Relaxed structures: Fm-3m HfB12(110) on Fd-3m Ti2C(110)

3 cells of HfB12(110) on 2 of Ti2C(110), with [1-1-2] along [001]; the film is strained by −4.5% and −4.5% in the plane and +1.4% along its normal. The learned potential PET-MAD placed the film on the substrate, for up to three pairs of terminations. DFT then relaxed up to 6 Å on each side of the interface, with the rest of the substrate held and the rest of the film rigid, and the same atoms of each slab alone.

The strained slab of Fm-3m HfB12(110) alone (144 B and 12 Hf atoms), relaxed in r2SCAN+rVV10:
156
Lattice="0 8.6118 0 -12.179 0 0 0 0 24" pbc="T T F"
B -10.307 2.174 6.599
B -10.955 0.772 6.94
B -3.359 1.151 7.111
B -2.655 8.377 7.123
B -8.399 7.617 7.209
B -7.427 0.369 7.414
B -0.191 1.461 7.397
B -10.062 3.496 7.371
B -2.771 4.026 7.394
B -11.307 6.363 7.367
B -10.907 7.84 7.405
B -7.873 6.21 7.463
B -5.9 8.321 7.5
B -6.919 3.244 7.591
B -1.573 5.021 7.578
B -1.753 1.14 7.718
B -4.303 4.59 7.697
B -4.271 8.498 7.866
B -2.989 2.45 8.015
B -10.631 4.952 7.991
B -8.519 3.3 8.077
B -7.431 4.772 8.074
B -9.636 6.622 8.115
B -2.894 7.146 8.136
B -11.087 2.084 8.217
B -7.447 1.855 8.305
B -5.772 4.194 8.291
B -0.166 5.457 8.309
B -3.095 5.473 8.363
B -7.071 7.556 8.375
B -4.374 1.547 8.519
B -1.541 8.173 8.543
B -5.779 2.444 8.624
B -0.143 7.238 8.597
Hf -9.295 0.375 8.989
Hf -0.925 3.182 9.099
Hf -5.026 6.512 9.211
B -9.704 5.363 9.414
B -8.382 4.355 9.493
B -11.304 4.779 9.695
B -4.308 0.174 9.8
B -3.012 2.055 9.779
B -8.405 2.667 9.754
B -6.809 4.915 9.779
B -1.671 0.853 9.855
B -11.102 1.894 9.905
B -2.765 7.879 9.878
B -6.788 2.087 10.012
B -5.715 3.59 10.012
B -0.238 6.108 9.963
B -9.721 6.922 9.957
B -11.317 7.583 10.04
B -7.079 7.823 10.021
B -3.159 5.079 10.077
B -11.126 3.443 10.741
B -2.899 3.424 10.749
B -11.199 0.428 10.841
B -3.042 0.677 10.83
B -0.378 1.463 10.783
B -9.71 2.431 10.777
B -7.267 3.566 10.755
B -1.568 5.465 10.814
B -10.932 6.106 10.803
B -6.959 6.269 10.796
B -5.564 8.271 10.799
B -6.893 0.689 10.891
B -4.403 4.191 10.885
B -2.882 6.537 10.897
B -8.405 7.212 10.887
B -4.289 5.813 11.55
B -8.367 0.121 11.655
B -9.739 0.993 11.702
B -0.305 2.965 11.685
B -1.582 3.94 11.675
B -5.608 6.78 11.686
Hf -4.963 1.971 11.956
Hf -9.078 4.924 11.973
Hf -0.981 7.798 11.961
B -11.113 0.521 12.589
B -7.027 0.633 12.592
B -2.973 0.579 12.552
B -0.317 1.512 12.592
B -9.691 2.53 12.589
B -7.032 3.45 12.552
B -2.994 3.392 12.589
B -11.087 3.504 12.592
B -4.377 4.383 12.592
B -1.572 5.401 12.589
B -11.092 6.32 12.552
B -7.053 6.263 12.589
B -2.968 6.374 12.592
B -8.437 7.254 12.592
B -5.632 8.271 12.589
B -4.351 0.13 13.496
B -1.6 1.044 13.497
B -11.087 2.009 13.453
B -7.013 1.999 13.497
B -3.009 2.028 13.497
B -8.411 3.001 13.496
B -5.659 3.914 13.497
B -11.072 4.87 13.497
B -7.069 4.899 13.497
B -2.967 4.88 13.453
B -0.291 5.871 13.496
B -9.719 6.785 13.497
B -2.953 7.741 13.497
B -11.129 7.769 13.497
B -7.027 7.75 13.453
Hf -9.063 0.578 14.354
Hf -0.944 3.448 14.354
Hf -5.003 6.319 14.354
B -4.345 1.549 14.458
B -5.679 2.493 14.455
B -8.404 4.42 14.458
B -9.738 5.364 14.455
B -0.285 7.29 14.458
B -1.619 8.235 14.455
B -11.086 2.006 15.093
B -2.967 4.877 15.093
B -7.026 7.748 15.093
B -4.397 0.046 15.329
B -1.546 1.129 15.323
B -7.076 1.921 15.32
B -2.946 2.1 15.334
B -8.457 2.916 15.329
B -5.606 4 15.323
B -11.136 4.791 15.32
B -7.006 4.971 15.334
B -0.338 5.787 15.329
B -9.666 6.871 15.323
B -3.017 7.662 15.32
B -11.066 7.841 15.334
B -7.145 0.466 16.189
B -2.956 0.565 16.227
B -10.987 0.683 16.204
B -0.201 1.684 16.191
B -9.801 2.354 16.193
B -11.205 3.337 16.189
B -7.016 3.436 16.227
B -2.867 3.554 16.204
B -4.26 4.554 16.191
B -1.682 5.225 16.193
B -3.086 6.207 16.189
B -11.075 6.307 16.227
B -6.927 6.424 16.204
B -8.32 7.425 16.191
B -5.741 8.095 16.193
Hf -5.014 2.021 16.621
Hf -9.074 4.891 16.621
Hf -0.955 7.762 16.621
B -8.436 0.142 17.232
B -9.701 1.029 17.243
B -0.316 3.012 17.232
B -1.582 3.899 17.243
B -4.376 5.883 17.232
B -5.641 6.77 17.243
